Relaxed structures from a DFT study of atomic Si adsorbed on Rh(111) precovered with 7.0 SiCl per nm²

They can include metastable forms and reference structures, such as a clean host or a free molecule. Learned potentials proposed many of the starting structures, and made any amorphous part.

A slab (Cl7Rh64Si8), relaxed in rev-vdW-DF2 with the first 32 atoms held:
79
Lattice="10.7803 0 0 -5.3901 9.336 0 0 0 22.5" pbc="T T F"
Rh 0 1.556 6
Rh 2.695 1.556 6
Rh 5.39 1.556 6
Rh 8.085 1.556 6
Rh -1.347 3.89 6
Rh 1.347 3.89 6
Rh 4.043 3.89 6
Rh 6.738 3.89 6
Rh -2.695 6.224 6
Rh 0 6.224 6
Rh 2.695 6.224 6
Rh 5.39 6.224 6
Rh -4.043 8.558 6
Rh -1.348 8.558 6
Rh 1.348 8.558 6
Rh 4.043 8.558 6
Rh 1.347 0.778 8.2
Rh 4.043 0.778 8.2
Rh 6.738 0.778 8.2
Rh 9.433 0.778 8.2
Rh 0 3.112 8.2
Rh 2.695 3.112 8.2
Rh 5.39 3.112 8.2
Rh 8.085 3.112 8.2
Rh -1.347 5.446 8.2
Rh 1.347 5.446 8.2
Rh 4.043 5.446 8.2
Rh 6.738 5.446 8.2
Rh -2.695 7.78 8.2
Rh 0 7.78 8.2
Rh 2.695 7.78 8.2
Rh 5.39 7.78 8.2
Rh 0.001 0.003 10.376
Rh 2.694 0.001 10.379
Rh 5.382 0.005 10.374
Rh 8.076 0.01 10.377
Rh -1.345 2.332 10.378
Rh 1.345 2.332 10.376
Rh 4.03 2.34 10.395
Rh 6.732 2.329 10.381
Rh -2.694 4.676 10.381
Rh -0.014 4.671 10.377
Rh 2.688 4.664 10.372
Rh 5.394 4.666 10.368
Rh -1.357 7.006 10.374
Rh 1.356 6.997 10.361
Rh 4.043 7.01 10.372
Rh 6.726 7.01 10.395
Rh 0.015 1.547 12.593
Rh 5.383 1.558 12.604
Rh 1.332 3.901 12.568
Rh 6.761 3.876 12.559
Rh -2.701 6.229 12.604
Rh 0.015 6.227 12.646
Rh 2.708 6.217 12.599
Rh -1.326 8.545 12.596
Rh 1.352 8.543 12.646
Rh 4.026 8.566 12.568
Rh 8.074 1.544 12.717
Rh 2.695 1.57 12.709
Rh -1.343 3.906 12.717
Rh 4.041 3.887 12.702
Rh 5.392 6.227 12.702
Rh -4.055 8.551 12.709
Si 6.616 0.766 14.336
Si -1.238 2.271 14.33
Si 2.564 3.215 14.332
Si 5.539 4.582 14.311
Si -1.398 5.557 14.336
Si 5.236 7.842 14.332
Si -2.588 9.274 14.326
Si 1.462 6.936 14.387
Cl 5.79 4.437 16.342
Cl 6.484 0.721 16.385
Cl -1.079 2.179 16.372
Cl 2.383 3.411 16.365
Cl -1.426 5.694 16.385
Cl 4.976 7.901 16.365
Cl -2.483 9.214 16.374

A slab (Cl7Rh64Si8), relaxed in rev-vdW-DF2 with the first 32 atoms held:
79
Lattice="10.7803 0 0 -5.3901 9.336 0 0 0 22.5" pbc="T T F"
Rh 0 1.556 6
Rh 2.695 1.556 6
Rh 5.39 1.556 6
Rh 8.085 1.556 6
Rh -1.347 3.89 6
Rh 1.347 3.89 6
Rh 4.043 3.89 6
Rh 6.738 3.89 6
Rh -2.695 6.224 6
Rh 0 6.224 6
Rh 2.695 6.224 6
Rh 5.39 6.224 6
Rh -4.043 8.558 6
Rh -1.348 8.558 6
Rh 1.348 8.558 6
Rh 4.043 8.558 6
Rh 1.347 0.778 8.2
Rh 4.043 0.778 8.2
Rh 6.738 0.778 8.2
Rh 9.433 0.778 8.2
Rh 0 3.112 8.2
Rh 2.695 3.112 8.2
Rh 5.39 3.112 8.2
Rh 8.085 3.112 8.2
Rh -1.347 5.446 8.2
Rh 1.347 5.446 8.2
Rh 4.043 5.446 8.2
Rh 6.738 5.446 8.2
Rh -2.695 7.78 8.2
Rh 0 7.78 8.2
Rh 2.695 7.78 8.2
Rh 5.39 7.78 8.2
Rh 2.694 0.004 10.387
Rh 5.374 0.009 10.395
Rh -1.351 2.343 10.376
Rh 1.335 2.341 10.383
Rh 4.038 2.333 10.387
Rh 6.739 2.333 10.372
Rh -0.01 4.666 10.376
Rh 2.708 4.671 10.361
Rh 5.385 4.673 10.379
Rh 8.058 4.684 10.375
Rh -1.346 7.002 10.372
Rh 1.347 7.01 10.377
Rh 4.025 7.012 10.389
Rh 6.729 7.004 10.379
Rh 2.688 9.332 10.377
Rh 5.394 9.323 10.361
Rh 8.107 1.544 12.569
Rh 0 1.591 12.644
Rh 2.679 1.565 12.605
Rh -1.344 3.888 12.602
Rh 1.318 3.873 12.644
Rh 4.056 3.881 12.598
Rh 0.021 6.211 12.569
Rh 5.375 6.232 12.564
Rh -4.029 8.551 12.597
Rh 1.339 8.563 12.59
Rh 5.391 1.551 12.71
Rh 6.743 3.9 12.697
Rh -2.701 6.215 12.697
Rh 2.695 6.224 12.713
Rh -1.344 8.561 12.711
Rh 4.043 8.558 12.714
Si 0.119 0.01 14.312
Si 3.934 0.843 14.347
Si 6.886 2.273 14.315
Si 2.747 4.56 14.312
Si 6.592 5.529 14.327
Si -1.221 6.905 14.315
Si 2.579 7.847 14.344
Si -0.11 3.178 14.417
Cl 7.157 2.211 16.349
Cl -1.031 6.704 16.349
Cl 0.265 0.04 16.363
Cl 3.836 0.899 16.392
Cl 2.793 4.421 16.364
Cl 6.35 5.668 16.357
Cl 2.425 7.936 16.384

A slab (Cl7Rh64Si8), relaxed in rev-vdW-DF2 with the first 32 atoms held:
79
Lattice="10.7803 0 0 -5.3901 9.336 0 0 0 22.5" pbc="T T F"
Rh 0 1.556 6
Rh 2.695 1.556 6
Rh 5.39 1.556 6
Rh 8.085 1.556 6
Rh -1.347 3.89 6
Rh 1.347 3.89 6
Rh 4.043 3.89 6
Rh 6.738 3.89 6
Rh -2.695 6.224 6
Rh 0 6.224 6
Rh 2.695 6.224 6
Rh 5.39 6.224 6
Rh -4.043 8.558 6
Rh -1.348 8.558 6
Rh 1.348 8.558 6
Rh 4.043 8.558 6
Rh 1.347 0.778 8.2
Rh 4.043 0.778 8.2
Rh 6.738 0.778 8.2
Rh 9.433 0.778 8.2
Rh 0 3.112 8.2
Rh 2.695 3.112 8.2
Rh 5.39 3.112 8.2
Rh 8.085 3.112 8.2
Rh -1.347 5.446 8.2
Rh 1.347 5.446 8.2
Rh 4.043 5.446 8.2
Rh 6.738 5.446 8.2
Rh -2.695 7.78 8.2
Rh 0 7.78 8.2
Rh 2.695 7.78 8.2
Rh 5.39 7.78 8.2
Rh -0.007 9.329 10.347
Rh 0.006 0.002 10.369
Rh 2.695 0.003 10.373
Rh 8.078 0.016 10.368
Rh -1.344 2.339 10.368
Rh 1.348 2.333 10.372
Rh 6.732 2.342 10.374
Rh 4.035 2.353 10.39
Rh -0.013 4.672 10.375
Rh 2.69 4.668 10.375
Rh 5.389 4.667 10.398
Rh 8.065 4.654 10.417
Rh -1.361 6.996 10.372
Rh 1.351 7.003 10.365
Rh 4.042 7.006 10.379
Rh 6.73 7.005 10.392
Rh 5.355 1.503 12.518
Rh 4.012 8.567 12.549
Rh 0.042 1.538 12.584
Rh 1.341 3.907 12.557
Rh -2.699 6.228 12.589
Rh 2.706 6.225 12.624
Rh -1.304 8.54 12.581
Rh 1.346 8.591 12.585
Rh 8.12 1.513 12.669
Rh 2.705 1.573 12.71
Rh -1.318 3.913 12.7
Rh 4.038 3.903 12.74
Rh 0.023 6.236 12.668
Rh 5.396 6.256 12.698
Rh -4.029 8.554 12.703
Rh 6.759 3.856 12.808
Si 6.609 1.966 14.304
Si -1.186 2.272 14.31
Si 2.537 3.212 14.339
Si -1.414 5.552 14.329
Si 5.245 7.927 14.319
Si -2.543 9.277 14.318
Si 5.408 4.756 14.4
Si 1.462 7.105 14.357
Cl 6.354 1.5 16.291
Cl 4.976 8.125 16.339
Cl -1.039 2.225 16.356
Cl 2.328 3.379 16.371
Cl 5.508 4.825 16.448
Cl -1.481 5.681 16.377
Cl -2.397 9.204 16.362
